Relaxed structures from a DFT study of an ordered alloy with Ti on 1 of 16 Si sites in Si (Fd-3m); neutral Si15Ti cell of symmetry F-43m, in shear on (111) along [11-2]

They can include metastable forms, forms that only their symmetry keeps from distorting, and reference structures, such as a clean host or a free molecule. Many lattices were held, and may come from another functional.

The crystal with its guest (Si15Ti), relaxed in r2SCAN with the lattice free:
{"group": "F-43m", "cell": {"a": 10.986}, "sites": [["Si", "4b", 0, 0, 0.5], ["Si", "16e", 0.1248, 0.1248, 0.6248], ["Si", "16e", 0.1303, 0.1303, 0.1303], ["Si", "24g", 0.0007, 0.25, 0.75], ["Ti", "4a", 0, 0, 0]]}

The crystal with its guest (Si15Ti), relaxed in r2SCAN with its shear strain held at 1.4% and its other strains free:
{"group": "Cm", "cell": {"a": 13.396, "b": 7.777, "c": 7.817, "beta": 125.5}, "sites": [["Si", "2a", 0.0005, 0, 0.5003], ["Si", "2a", 0.37, 0.5, 0.609], ["Si", "2a", 0.3704, 0.5, 0.1315], ["Si", "2a", 0.3754, 0, 0.126], ["Si", "2a", 0.3755, 0, 0.6252], ["Si", "2a", 0.4993, 0, 0.9992], ["Si", "2a", 0.4998, 0, 0.4997], ["Si", "4b", 0.1249, 0.2505, 0.6251], ["Si", "4b", 0.1302, 0.2604, 0.1306], ["Si", "4b", 0.2499, 0.2493, 0.5004], ["Si", "4b", 0.2499, 0.2493, 0.9991], ["Ti", "2a", 0.4993, 0.5, 0.9987]]}

The crystal with its guest (Si15Ti), relaxed in r2SCAN with its shear strain held at 3.5% and its other strains free:
{"group": "Cm", "cell": {"a": 13.309, "b": 7.792, "c": 7.89, "beta": 125.9}, "sites": [["Si", "2a", 0.0003, 0, 0.4999], ["Si", "2a", 0.3705, 0.5, 0.6087], ["Si", "2a", 0.3713, 0.5, 0.1332], ["Si", "2a", 0.3757, 0, 0.1264], ["Si", "2a", 0.3758, 0, 0.6257], ["Si", "2a", 0.4992, 0, 0.999], ["Si", "2a", 0.4996, 0, 0.4993], ["Si", "4b", 0.1252, 0.2505, 0.6255], ["Si", "4b", 0.1302, 0.2601, 0.1311], ["Si", "4b", 0.2497, 0.2493, 0.9987], ["Si", "4b", 0.2497, 0.2492, 0.5002], ["Ti", "2a", 0.4981, 0.5, 0.9966]]}

The crystal with its guest (Si15Ti), relaxed in r2SCAN with its shear strain held at 7% and its other strains free:
{"group": "Cm", "cell": {"a": 13.18, "b": 7.815, "c": 8.013, "beta": 126.68}, "sites": [["Si", "2a", 0.0001, 0, 0.5008], ["Si", "2a", 0.0008, 0.5, 0.5013], ["Si", "2a", 0.001, 0.5, 0.0013], ["Si", "2a", 0.1236, 0.5, 0.3734], ["Si", "2a", 0.1238, 0.5, 0.873], ["Si", "2a", 0.1273, 0, 0.8643], ["Si", "2a", 0.1284, 0, 0.3915], ["Si", "4b", 0.2505, 0.2508, 0.5001], ["Si", "4b", 0.2508, 0.2508, 0.0018], ["Si", "4b", 0.3699, 0.2403, 0.8683], ["Si", "4b", 0.3744, 0.2495, 0.3738], ["Ti", "2a", 0.0039, 0, 0.0063]]}

The crystal with its guest (Si15Ti), relaxed in r2SCAN with its shear strain held at 10.5% and its other strains free:
{"group": "Cm", "cell": {"a": 13.065, "b": 7.84, "c": 8.137, "beta": 127.57}, "sites": [["Si", "2a", 0.3729, 0.5, 0.6087], ["Si", "2a", 0.3739, 0.5, 0.1381], ["Si", "2a", 0.3767, 0, 0.1276], ["Si", "2a", 0.377, 0, 0.6272], ["Si", "2a", 0.4987, 0, 0.9983], ["Si", "2a", 0.4988, 0, 0.4982], ["Si", "2a", 0.4997, 0.5, 0.4986], ["Si", "4b", 0.1262, 0.2507, 0.6268], ["Si", "4b", 0.1299, 0.2594, 0.132], ["Si", "4b", 0.2487, 0.249, 0.9976], ["Si", "4b", 0.2492, 0.2492, 0.4996], ["Ti", "2a", 0.4942, 0.5, 0.9913]]}

The crystal with its guest (Si15Ti), relaxed in r2SCAN with its shear strain held at 14% and its other strains free:
{"group": "Cm", "cell": {"a": 12.964, "b": 7.866, "c": 8.259, "beta": 128.57}, "sites": [["Si", "2a", 0.3745, 0.5, 0.6091], ["Si", "2a", 0.375, 0.5, 0.1399], ["Si", "2a", 0.3772, 0, 0.1282], ["Si", "2a", 0.3776, 0, 0.6279], ["Si", "2a", 0.4982, 0, 0.998], ["Si", "2a", 0.4983, 0, 0.4977], ["Si", "2a", 0.4995, 0.5, 0.4979], ["Si", "4b", 0.1269, 0.2508, 0.6274], ["Si", "4b", 0.1296, 0.2591, 0.132], ["Si", "4b", 0.2482, 0.2489, 0.9971], ["Si", "4b", 0.249, 0.2493, 0.4995], ["Ti", "2a", 0.4923, 0.5, 0.9895]]}

The crystal with its guest (Si15Ti), relaxed in r2SCAN with its shear strain held at 17.5% and its other strains free:
{"group": "Cm", "cell": {"a": 12.872, "b": 7.891, "c": 8.38, "beta": 129.65}, "sites": [["Si", "2a", 0.3759, 0.5, 0.1415], ["Si", "2a", 0.3759, 0.5, 0.6086], ["Si", "2a", 0.3779, 0, 0.1291], ["Si", "2a", 0.3787, 0, 0.6289], ["Si", "2a", 0.4977, 0, 0.4971], ["Si", "2a", 0.4977, 0, 0.9977], ["Si", "2a", 0.4995, 0.5, 0.4973], ["Si", "4b", 0.1279, 0.2512, 0.6284], ["Si", "4b", 0.1294, 0.2586, 0.1321], ["Si", "4b", 0.2475, 0.2486, 0.9965], ["Si", "4b", 0.2488, 0.2491, 0.4996], ["Ti", "2a", 0.4898, 0.5, 0.9866]]}

The crystal with its guest (Si15Ti), relaxed in r2SCAN with its shear strain held at 21% and its other strains free:
{"group": "Cm", "cell": {"a": 12.79, "b": 7.912, "c": 8.498, "beta": 130.8}, "sites": [["Si", "2a", 0.0002, 0, 0.4963], ["Si", "2a", 0.3762, 0.5, 0.1419], ["Si", "2a", 0.3775, 0.5, 0.6072], ["Si", "2a", 0.3787, 0, 0.1304], ["Si", "2a", 0.3802, 0, 0.6306], ["Si", "2a", 0.4968, 0, 0.4964], ["Si", "2a", 0.497, 0, 0.9977], ["Si", "4b", 0.129, 0.258, 0.1326], ["Si", "4b", 0.1294, 0.2519, 0.6299], ["Si", "4b", 0.2463, 0.2481, 0.9958], ["Si", "4b", 0.2488, 0.249, 0.5004], ["Ti", "2a", 0.4865, 0.5, 0.9821]]}

The crystal with its guest (Si15Ti), relaxed in r2SCAN with its shear strain held at 28% and its other strains free:
{"group": "Cm", "cell": {"a": 12.465, "b": 7.944, "c": 8.659, "beta": 132.76}, "sites": [["Si", "2a", 0.0062, 0.5, 0.5055], ["Si", "2a", 0.0117, 0.5, 0.9975], ["Si", "2a", 0.1035, 0, 0.4085], ["Si", "2a", 0.1103, 0.5, 0.3532], ["Si", "2a", 0.1285, 0, 0.8991], ["Si", "2a", 0.1357, 0.5, 0.8728], ["Si", "2a", 0.4955, 0.5, 0.5394], ["Si", "4b", 0.2365, 0.2442, 0.4719], ["Si", "4b", 0.2737, 0.2522, 0.0106], ["Si", "4b", 0.3675, 0.2472, 0.3645], ["Si", "4b", 0.3778, 0.2403, 0.8429], ["Ti", "2a", 0.4978, 0.5, 0.0442]]}

The crystal with its guest (Si15Ti), relaxed in r2SCAN with its shear strain held at 22.54% and its other strains free:
{"group": "Cm", "cell": {"a": 12.709, "b": 7.919, "c": 8.531, "beta": 131.19}, "sites": [["Si", "2a", 0.0037, 0.5, 0.5034], ["Si", "2a", 0.0046, 0.5, 0.9971], ["Si", "2a", 0.1148, 0, 0.4012], ["Si", "2a", 0.1154, 0.5, 0.3613], ["Si", "2a", 0.1265, 0.5, 0.8703], ["Si", "2a", 0.1287, 0, 0.8797], ["Si", "2a", 0.4993, 0.5, 0.5226], ["Si", "4b", 0.2444, 0.2485, 0.4866], ["Si", "4b", 0.2615, 0.2531, 0.0057], ["Si", "4b", 0.3703, 0.2482, 0.3686], ["Si", "4b", 0.3723, 0.2415, 0.8553], ["Ti", "2a", 0.01, 0, 0.032]]}

The crystal with its guest (Si15Ti), relaxed in r2SCAN with its shear strain held at 19.25% and its other strains free:
{"group": "Cm", "cell": {"a": 12.831, "b": 7.901, "c": 8.44, "beta": 130.22}, "sites": [["Si", "2a", 0.3761, 0.5, 0.1418], ["Si", "2a", 0.3767, 0.5, 0.6081], ["Si", "2a", 0.3783, 0, 0.1296], ["Si", "2a", 0.3794, 0, 0.6297], ["Si", "2a", 0.4972, 0, 0.4967], ["Si", "2a", 0.4974, 0, 0.9977], ["Si", "2a", 0.4997, 0.5, 0.4968], ["Si", "4b", 0.1286, 0.2515, 0.629], ["Si", "4b", 0.1292, 0.2583, 0.1323], ["Si", "4b", 0.2469, 0.2484, 0.9961], ["Si", "4b", 0.2488, 0.2491, 0.5], ["Ti", "2a", 0.4883, 0.5, 0.9847]]}

The crystal with its guest (Si15Ti), relaxed in r2SCAN with its shear strain held at 20.12% and its other strains free:
{"group": "Cm", "cell": {"a": 12.81, "b": 7.908, "c": 8.468, "beta": 130.51}, "sites": [["Si", "2a", 0.0001, 0, 0.5035], ["Si", "2a", 0.0028, 0.5, 0.0022], ["Si", "2a", 0.0029, 0.5, 0.5033], ["Si", "2a", 0.1202, 0.5, 0.3699], ["Si", "2a", 0.1215, 0.5, 0.87], ["Si", "2a", 0.1229, 0, 0.3924], ["Si", "2a", 0.1239, 0, 0.8583], ["Si", "4b", 0.2511, 0.251, 0.4997], ["Si", "4b", 0.2534, 0.2518, 0.004], ["Si", "4b", 0.3709, 0.2419, 0.8675], ["Si", "4b", 0.3711, 0.2483, 0.3706], ["Ti", "2a", 0.0126, 0, 0.0167]]}

The crystal with its guest (Si15Ti), relaxed in r2SCAN with its shear strain held at 20.56% and its other strains free:
{"group": "Cm", "cell": {"a": 12.801, "b": 7.908, "c": 8.484, "beta": 130.65}, "sites": [["Si", "2a", 0.0001, 0, 0.4959], ["Si", "2a", 0.376, 0.5, 0.1413], ["Si", "2a", 0.3776, 0.5, 0.6074], ["Si", "2a", 0.3785, 0, 0.1301], ["Si", "2a", 0.3802, 0, 0.6307], ["Si", "2a", 0.4969, 0, 0.4965], ["Si", "2a", 0.4971, 0, 0.9979], ["Si", "4b", 0.129, 0.258, 0.1328], ["Si", "4b", 0.1292, 0.2518, 0.6297], ["Si", "4b", 0.2462, 0.2481, 0.9958], ["Si", "4b", 0.249, 0.2491, 0.5006], ["Ti", "2a", 0.4869, 0.5, 0.9825]]}

The crystal with its guest (Si15Ti), relaxed in r2SCAN with its shear strain held at 21.77% and its other strains free:
{"group": "Cm", "cell": {"a": 12.71, "b": 7.921, "c": 8.5, "beta": 130.88}, "sites": [["Si", "2a", 0.0001, 0, 0.476], ["Si", "2a", 0.3716, 0.5, 0.1186], ["Si", "2a", 0.3724, 0, 0.1291], ["Si", "2a", 0.3839, 0, 0.6382], ["Si", "2a", 0.3854, 0.5, 0.5997], ["Si", "2a", 0.4948, 0, 0.0026], ["Si", "2a", 0.4963, 0, 0.4966], ["Si", "4b", 0.1279, 0.2597, 0.1457], ["Si", "4b", 0.1289, 0.2515, 0.6306], ["Si", "4b", 0.2383, 0.2472, 0.9941], ["Si", "4b", 0.2558, 0.2518, 0.5139], ["Ti", "2a", 0.4938, 0.5, 0.9705]]}

The crystal with its guest (Si15Ti), relaxed in r2SCAN with its shear strain held at 21.38% and its other strains free:
{"group": "Cm", "cell": {"a": 12.74, "b": 7.912, "c": 8.494, "beta": 130.82}, "sites": [["Si", "2a", 0.0005, 0, 0.4778], ["Si", "2a", 0.3711, 0.5, 0.1204], ["Si", "2a", 0.3733, 0, 0.1293], ["Si", "2a", 0.384, 0, 0.638], ["Si", "2a", 0.3847, 0.5, 0.5996], ["Si", "2a", 0.4956, 0, 0.003], ["Si", "2a", 0.4965, 0, 0.4968], ["Si", "4b", 0.128, 0.2589, 0.1444], ["Si", "4b", 0.1292, 0.2517, 0.6307], ["Si", "4b", 0.239, 0.2469, 0.9945], ["Si", "4b", 0.2554, 0.2515, 0.513], ["Ti", "2a", 0.491, 0.5, 0.9699]]}

The crystal with its guest (Si15Ti), relaxed in r2SCAN with its shear strain held at 23.52% and its other strains free:
{"group": "Cm", "cell": {"a": 12.67, "b": 7.922, "c": 8.557, "beta": 131.47}, "sites": [["Si", "2a", 0.0012, 0, 0.4734], ["Si", "2a", 0.3712, 0.5, 0.116], ["Si", "2a", 0.372, 0, 0.1296], ["Si", "2a", 0.3856, 0, 0.6405], ["Si", "2a", 0.3872, 0.5, 0.5969], ["Si", "2a", 0.4942, 0, 0.0033], ["Si", "2a", 0.4959, 0, 0.4966], ["Si", "4b", 0.127, 0.2587, 0.1472], ["Si", "4b", 0.1301, 0.2519, 0.6322], ["Si", "4b", 0.2364, 0.2469, 0.9939], ["Si", "4b", 0.257, 0.2522, 0.5161], ["Ti", "2a", 0.4916, 0.5, 0.9647]]}

The crystal with its guest (Si15Ti), relaxed in r2SCAN with its shear strain held at 24.5% and its other strains free:
{"group": "Cm", "cell": {"a": 12.631, "b": 7.928, "c": 8.581, "beta": 131.77}, "sites": [["Si", "2a", 0.0016, 0, 0.4701], ["Si", "2a", 0.3707, 0, 0.1293], ["Si", "2a", 0.3708, 0.5, 0.1121], ["Si", "2a", 0.3864, 0, 0.6418], ["Si", "2a", 0.3894, 0.5, 0.5958], ["Si", "2a", 0.493, 0, 0.0033], ["Si", "2a", 0.4956, 0, 0.4963], ["Si", "4b", 0.1263, 0.259, 0.1495], ["Si", "4b", 0.1305, 0.252, 0.6329], ["Si", "4b", 0.2344, 0.2468, 0.9933], ["Si", "4b", 0.2584, 0.2531, 0.5189], ["Ti", "2a", 0.4933, 0.5, 0.9624]]}

The crystal with its guest (Si15Ti), relaxed in PBEsol with the lattice free:
{"group": "F-43m", "cell": {"a": 10.963}, "sites": [["Si", "4d", 0.25, 0.25, 0.75], ["Si", "16e", 0.12, 0.12, 0.38], ["Si", "16e", 0.1253, 0.1253, 0.8747], ["Si", "24f", 0, 0, 0.2489], ["Ti", "4c", 0.25, 0.25, 0.25]]}

The crystal with its guest (Si15Ti), relaxed in PBEsol with its shear strain held at 1.4% and its other strains free:
{"group": "Cm", "cell": {"a": 13.367, "b": 7.764, "c": 7.799, "beta": 125.52}, "sites": [["Si", "2a", 0.0008, 0, 0.5007], ["Si", "2a", 0.3703, 0.5, 0.61], ["Si", "2a", 0.3706, 0.5, 0.1312], ["Si", "2a", 0.3755, 0, 0.1261], ["Si", "2a", 0.3755, 0, 0.6251], ["Si", "2a", 0.4989, 0, 0.9988], ["Si", "2a", 0.4998, 0, 0.4997], ["Si", "4b", 0.1248, 0.2505, 0.6249], ["Si", "4b", 0.1301, 0.2599, 0.1305], ["Si", "4b", 0.2499, 0.2488, 0.9985], ["Si", "4b", 0.2499, 0.2489, 0.501], ["Ti", "2a", 0.4994, 0.5, 0.9989]]}

The crystal with its guest (Si15Ti), relaxed in PBEsol with its shear strain held at 3.5% and its other strains free:
{"group": "Cm", "cell": {"a": 13.281, "b": 7.776, "c": 7.872, "beta": 125.91}, "sites": [["Si", "2a", 0.0004, 0.5, 0.5008], ["Si", "2a", 0.0009, 0.5, 0.0011], ["Si", "2a", 0.124, 0.5, 0.3739], ["Si", "2a", 0.1241, 0.5, 0.8735], ["Si", "2a", 0.1285, 0, 0.867], ["Si", "2a", 0.1294, 0, 0.3909], ["Si", "2a", 0.4995, 0.5, 0.4999], ["Si", "4b", 0.2503, 0.2514, 0.4992], ["Si", "4b", 0.2504, 0.2512, 0.0019], ["Si", "4b", 0.3699, 0.2407, 0.8689], ["Si", "4b", 0.3749, 0.2494, 0.3745], ["Ti", "2a", 0.0022, 0, 0.0039]]}

The crystal with its guest (Si15Ti), relaxed in PBEsol with its shear strain held at 7% and its other strains free:
{"group": "Cm", "cell": {"a": 13.153, "b": 7.799, "c": 7.995, "beta": 126.71}, "sites": [["Si", "2a", 0.0006, 0.5, 0.0008], ["Si", "2a", 0.0009, 0.5, 0.5015], ["Si", "2a", 0.1229, 0.5, 0.3724], ["Si", "2a", 0.1235, 0.5, 0.8728], ["Si", "2a", 0.1274, 0, 0.8651], ["Si", "2a", 0.1284, 0, 0.3919], ["Si", "2a", 0.4999, 0.5, 0.5013], ["Si", "4b", 0.2504, 0.2515, 0.4991], ["Si", "4b", 0.251, 0.2516, 0.0026], ["Si", "4b", 0.37, 0.2416, 0.8678], ["Si", "4b", 0.3744, 0.2494, 0.3738], ["Ti", "2a", 0.0048, 0, 0.0078]]}

The crystal with its guest (Si15Ti), relaxed in PBEsol with its shear strain held at 10.5% and its other strains free:
{"group": "Cm", "cell": {"a": 13.033, "b": 7.826, "c": 8.114, "beta": 127.62}, "sites": [["Si", "2a", 0.0003, 0, 0.5035], ["Si", "2a", 0.0006, 0.5, 0.0004], ["Si", "2a", 0.0014, 0.5, 0.5021], ["Si", "2a", 0.1218, 0.5, 0.3708], ["Si", "2a", 0.123, 0.5, 0.872], ["Si", "2a", 0.1265, 0, 0.3921], ["Si", "2a", 0.1272, 0, 0.8645], ["Si", "4b", 0.2502, 0.2515, 0.4984], ["Si", "4b", 0.2521, 0.2522, 0.0035], ["Si", "4b", 0.37, 0.2422, 0.8667], ["Si", "4b", 0.3739, 0.2493, 0.3733], ["Ti", "2a", 0.0069, 0, 0.0108]]}

The crystal with its guest (Si15Ti), relaxed in PBEsol with its shear strain held at 12.25% and its other strains free:
{"group": "Cm", "cell": {"a": 12.906, "b": 7.84, "c": 8.14, "beta": 127.97}, "sites": [["Si", "2a", 0.3638, 0.5, 0.1019], ["Si", "2a", 0.3701, 0, 0.1271], ["Si", "2a", 0.3836, 0, 0.6398], ["Si", "2a", 0.3854, 0.5, 0.5984], ["Si", "2a", 0.4981, 0, 0.4978], ["Si", "2a", 0.4982, 0, 0.0083], ["Si", "2a", 0.4991, 0.5, 0.4656], ["Si", "4b", 0.1253, 0.2498, 0.6266], ["Si", "4b", 0.1291, 0.2589, 0.1515], ["Si", "4b", 0.2374, 0.2455, 0.9944], ["Si", "4b", 0.2595, 0.2526, 0.5206], ["Ti", "2a", 0.4989, 0.5, 0.9749]]}

The crystal with its guest (Si15Ti), relaxed in PBEsol with its shear strain held at 11.37% and its other strains free:
{"group": "Cm", "cell": {"a": 12.963, "b": 7.834, "c": 8.125, "beta": 127.77}, "sites": [["Si", "2a", 0.3662, 0.5, 0.1113], ["Si", "2a", 0.3722, 0, 0.1275], ["Si", "2a", 0.3817, 0.5, 0.6008], ["Si", "2a", 0.382, 0, 0.6368], ["Si", "2a", 0.4982, 0, 0.498], ["Si", "2a", 0.4987, 0, 0.0061], ["Si", "2a", 0.4993, 0.5, 0.4743], ["Si", "4b", 0.1255, 0.2501, 0.6266], ["Si", "4b", 0.1296, 0.2586, 0.1463], ["Si", "4b", 0.2407, 0.246, 0.9952], ["Si", "4b", 0.2567, 0.2513, 0.515], ["Ti", "2a", 0.4968, 0.5, 0.9788]]}

The crystal with its guest (Si15Ti), relaxed in PBEsol with its shear strain held at 10.94% and its other strains free:
{"group": "Cm", "cell": {"a": 12.988, "b": 7.831, "c": 8.115, "beta": 127.66}, "sites": [["Si", "2a", 0.3673, 0.5, 0.115], ["Si", "2a", 0.373, 0, 0.1276], ["Si", "2a", 0.3802, 0.5, 0.6017], ["Si", "2a", 0.3813, 0, 0.6356], ["Si", "2a", 0.4983, 0, 0.498], ["Si", "2a", 0.4988, 0, 0.0052], ["Si", "2a", 0.4993, 0.5, 0.4778], ["Si", "4b", 0.1256, 0.2503, 0.6266], ["Si", "4b", 0.1298, 0.2586, 0.1443], ["Si", "4b", 0.2419, 0.2463, 0.9956], ["Si", "4b", 0.2555, 0.2508, 0.5128], ["Ti", "2a", 0.4962, 0.5, 0.9804]]}

The crystal with its guest (Si15Ti), relaxed in PBEsol with its shear strain held at 15.75% and its other strains free:
{"group": "Cm", "cell": {"a": 12.668, "b": 7.872, "c": 8.2, "beta": 128.7}, "sites": [["Si", "2a", 0.3626, 0, 0.1249], ["Si", "2a", 0.3635, 0.5, 0.0831], ["Si", "2a", 0.3866, 0, 0.6453], ["Si", "2a", 0.3936, 0.5, 0.594], ["Si", "2a", 0.4942, 0, 0.0102], ["Si", "2a", 0.4969, 0, 0.4961], ["Si", "2a", 0.4991, 0.5, 0.448], ["Si", "4b", 0.1247, 0.2489, 0.6272], ["Si", "4b", 0.126, 0.261, 0.1628], ["Si", "4b", 0.2292, 0.2468, 0.9918], ["Si", "4b", 0.2657, 0.2559, 0.5329], ["Ti", "2a", 0.012, 0, 0.9688]]}

The crystal with its guest (Si15Ti), relaxed in PBEsol with its shear strain held at 14% and its other strains free:
{"group": "Cm", "cell": {"a": 12.778, "b": 7.855, "c": 8.166, "beta": 128.31}, "sites": [["Si", "2a", 0.3622, 0.5, 0.0892], ["Si", "2a", 0.3659, 0, 0.1259], ["Si", "2a", 0.3857, 0, 0.6435], ["Si", "2a", 0.3907, 0.5, 0.5957], ["Si", "2a", 0.4964, 0, 0.0102], ["Si", "2a", 0.4975, 0, 0.4969], ["Si", "2a", 0.4989, 0.5, 0.4538], ["Si", "4b", 0.1248, 0.2492, 0.6266], ["Si", "4b", 0.1278, 0.26, 0.159], ["Si", "4b", 0.2324, 0.2456, 0.9927], ["Si", "4b", 0.2636, 0.2546, 0.5286], ["Ti", "2a", 0.0056, 0, 0.9709]]}

The crystal with its guest (Si15Ti), relaxed in PBEsol with its shear strain held at 14.87% and its other strains free:
{"group": "Cm", "cell": {"a": 12.712, "b": 7.866, "c": 8.178, "beta": 128.47}, "sites": [["Si", "2a", 0.363, 0.5, 0.0852], ["Si", "2a", 0.3638, 0, 0.1251], ["Si", "2a", 0.3861, 0, 0.6444], ["Si", "2a", 0.3925, 0.5, 0.595], ["Si", "2a", 0.495, 0, 0.01], ["Si", "2a", 0.4971, 0, 0.4962], ["Si", "2a", 0.4988, 0.5, 0.45], ["Si", "4b", 0.1245, 0.249, 0.6268], ["Si", "4b", 0.1268, 0.2609, 0.1615], ["Si", "4b", 0.2304, 0.2464, 0.9921], ["Si", "4b", 0.2649, 0.2554, 0.5314], ["Ti", "2a", 0.0103, 0, 0.9705]]}

The crystal with its guest (Si15Ti), relaxed in RPBE with the lattice free:
{"group": "F-43m", "cell": {"a": 11.104}, "sites": [["Si", "4b", 0, 0, 0.5], ["Si", "16e", 0.1247, 0.1247, 0.3753], ["Si", "16e", 0.1302, 0.1302, 0.8698], ["Si", "24g", 0.0006, 0.25, 0.25], ["Ti", "4a", 0, 0, 0]]}

The crystal with its guest (Si15Ti), relaxed in RPBE with its shear strain held at 1.4% and its other strains free:
{"group": "Cm", "cell": {"a": 13.539, "b": 7.86, "c": 7.9, "beta": 125.5}, "sites": [["Si", "2a", 0.0004, 0, 0.5003], ["Si", "2a", 0.3702, 0.5, 0.6093], ["Si", "2a", 0.3705, 0.5, 0.1315], ["Si", "2a", 0.3754, 0, 0.126], ["Si", "2a", 0.3755, 0, 0.6252], ["Si", "2a", 0.4993, 0, 0.9992], ["Si", "2a", 0.4998, 0, 0.4997], ["Si", "4b", 0.1249, 0.2505, 0.6251], ["Si", "4b", 0.1301, 0.2602, 0.1305], ["Si", "4b", 0.2499, 0.2493, 0.5004], ["Si", "4b", 0.2499, 0.2494, 0.9991], ["Ti", "2a", 0.4993, 0.5, 0.9986]]}

The crystal with its guest (Si15Ti), relaxed in RPBE with its shear strain held at 3.5% and its other strains free:
{"group": "Cm", "cell": {"a": 13.454, "b": 7.874, "c": 7.975, "beta": 125.92}, "sites": [["Si", "2a", 0.0002, 0, 0.4999], ["Si", "2a", 0.3706, 0.5, 0.6089], ["Si", "2a", 0.3715, 0.5, 0.1332], ["Si", "2a", 0.3757, 0, 0.1264], ["Si", "2a", 0.3758, 0, 0.6257], ["Si", "2a", 0.4993, 0, 0.9991], ["Si", "2a", 0.4996, 0, 0.4993], ["Si", "4b", 0.1252, 0.2505, 0.6255], ["Si", "4b", 0.13, 0.2599, 0.131], ["Si", "4b", 0.2497, 0.2493, 0.9989], ["Si", "4b", 0.2497, 0.2493, 0.5002], ["Ti", "2a", 0.4981, 0.5, 0.9964]]}

The crystal with its guest (Si15Ti), relaxed in RPBE with its shear strain held at 7% and its other strains free:
{"group": "Cm", "cell": {"a": 13.32, "b": 7.899, "c": 8.098, "beta": 126.68}, "sites": [["Si", "2a", 0, 0, 0.5008], ["Si", "2a", 0.0007, 0.5, 0.5012], ["Si", "2a", 0.001, 0.5, 0.0012], ["Si", "2a", 0.1237, 0.5, 0.3735], ["Si", "2a", 0.1239, 0.5, 0.873], ["Si", "2a", 0.127, 0, 0.8642], ["Si", "2a", 0.1283, 0, 0.3915], ["Si", "4b", 0.2505, 0.2507, 0.5001], ["Si", "4b", 0.2507, 0.2507, 0.0017], ["Si", "4b", 0.3701, 0.2404, 0.8684], ["Si", "4b", 0.3743, 0.2494, 0.3738], ["Ti", "2a", 0.0039, 0, 0.0067]]}

The crystal with its guest (Si15Ti), relaxed in RPBE with its shear strain held at 10.5% and its other strains free:
{"group": "Cm", "cell": {"a": 13.2, "b": 7.926, "c": 8.221, "beta": 127.57}, "sites": [["Si", "2a", 0.3731, 0.5, 0.6087], ["Si", "2a", 0.3741, 0.5, 0.1379], ["Si", "2a", 0.3766, 0, 0.1276], ["Si", "2a", 0.3769, 0, 0.6272], ["Si", "2a", 0.4987, 0, 0.9985], ["Si", "2a", 0.4988, 0, 0.4982], ["Si", "2a", 0.4997, 0.5, 0.4984], ["Si", "4b", 0.1262, 0.2507, 0.6268], ["Si", "4b", 0.1296, 0.2593, 0.1319], ["Si", "4b", 0.2487, 0.249, 0.9977], ["Si", "4b", 0.2493, 0.2493, 0.4998], ["Ti", "2a", 0.4943, 0.5, 0.9912]]}

The crystal with its guest (Si15Ti), relaxed in RPBE with its shear strain held at 14% and its other strains free:
{"group": "Cm", "cell": {"a": 13.094, "b": 7.952, "c": 8.343, "beta": 128.57}, "sites": [["Si", "2a", 0.3746, 0.5, 0.609], ["Si", "2a", 0.3751, 0.5, 0.1396], ["Si", "2a", 0.3771, 0, 0.1282], ["Si", "2a", 0.3777, 0, 0.628], ["Si", "2a", 0.4983, 0, 0.4977], ["Si", "2a", 0.4983, 0, 0.9982], ["Si", "2a", 0.4994, 0.5, 0.4976], ["Si", "4b", 0.1269, 0.2509, 0.6274], ["Si", "4b", 0.1294, 0.259, 0.1321], ["Si", "4b", 0.2481, 0.2488, 0.997], ["Si", "4b", 0.2491, 0.2492, 0.4999], ["Ti", "2a", 0.4925, 0.5, 0.9892]]}

The crystal with its guest (Si15Ti), relaxed in RPBE with its shear strain held at 17.5% and its other strains free:
{"group": "Cm", "cell": {"a": 12.996, "b": 7.979, "c": 8.462, "beta": 129.65}, "sites": [["Si", "2a", 0.3757, 0.5, 0.1402], ["Si", "2a", 0.3761, 0.5, 0.6085], ["Si", "2a", 0.3777, 0, 0.1291], ["Si", "2a", 0.3789, 0, 0.6292], ["Si", "2a", 0.4976, 0, 0.497], ["Si", "2a", 0.4978, 0, 0.9982], ["Si", "2a", 0.4993, 0.5, 0.4962], ["Si", "4b", 0.1277, 0.2512, 0.6282], ["Si", "4b", 0.1293, 0.2588, 0.1327], ["Si", "4b", 0.2472, 0.2484, 0.9961], ["Si", "4b", 0.249, 0.2491, 0.5005], ["Ti", "2a", 0.4906, 0.5, 0.9866]]}

The crystal with its guest (Si15Ti), relaxed in RPBE with its shear strain held at 24.5% and its other strains free:
{"group": "Cm", "cell": {"a": 12.621, "b": 8.03, "c": 8.617, "beta": 131.42}, "sites": [["Si", "2a", 0.001, 0, 0.4589], ["Si", "2a", 0.3619, 0, 0.1253], ["Si", "2a", 0.3725, 0.5, 0.0998], ["Si", "2a", 0.3871, 0, 0.644], ["Si", "2a", 0.3955, 0.5, 0.5971], ["Si", "2a", 0.4883, 0, 0.0024], ["Si", "2a", 0.4944, 0, 0.4943], ["Si", "4b", 0.1238, 0.2632, 0.1578], ["Si", "4b", 0.1286, 0.2514, 0.6311], ["Si", "4b", 0.228, 0.2492, 0.9892], ["Si", "4b", 0.2626, 0.2555, 0.5269], ["Ti", "2a", 0.0133, 0, 0.9683]]}

The crystal with its guest (Si15Ti), relaxed in RPBE with its shear strain held at 22.75% and its other strains free:
{"group": "Cm", "cell": {"a": 12.739, "b": 8.012, "c": 8.589, "beta": 131.02}, "sites": [["Si", "2a", 0.3674, 0, 0.1271], ["Si", "2a", 0.3702, 0.5, 0.1064], ["Si", "2a", 0.3863, 0, 0.6423], ["Si", "2a", 0.3908, 0.5, 0.5979], ["Si", "2a", 0.4926, 0, 0.0042], ["Si", "2a", 0.4955, 0, 0.4955], ["Si", "2a", 0.4999, 0.5, 0.4651], ["Si", "4b", 0.1265, 0.2612, 0.1531], ["Si", "4b", 0.1283, 0.2512, 0.6304], ["Si", "4b", 0.2326, 0.2474, 0.9914], ["Si", "4b", 0.26, 0.2535, 0.5218], ["Ti", "2a", 0.0025, 0, 0.9683]]}
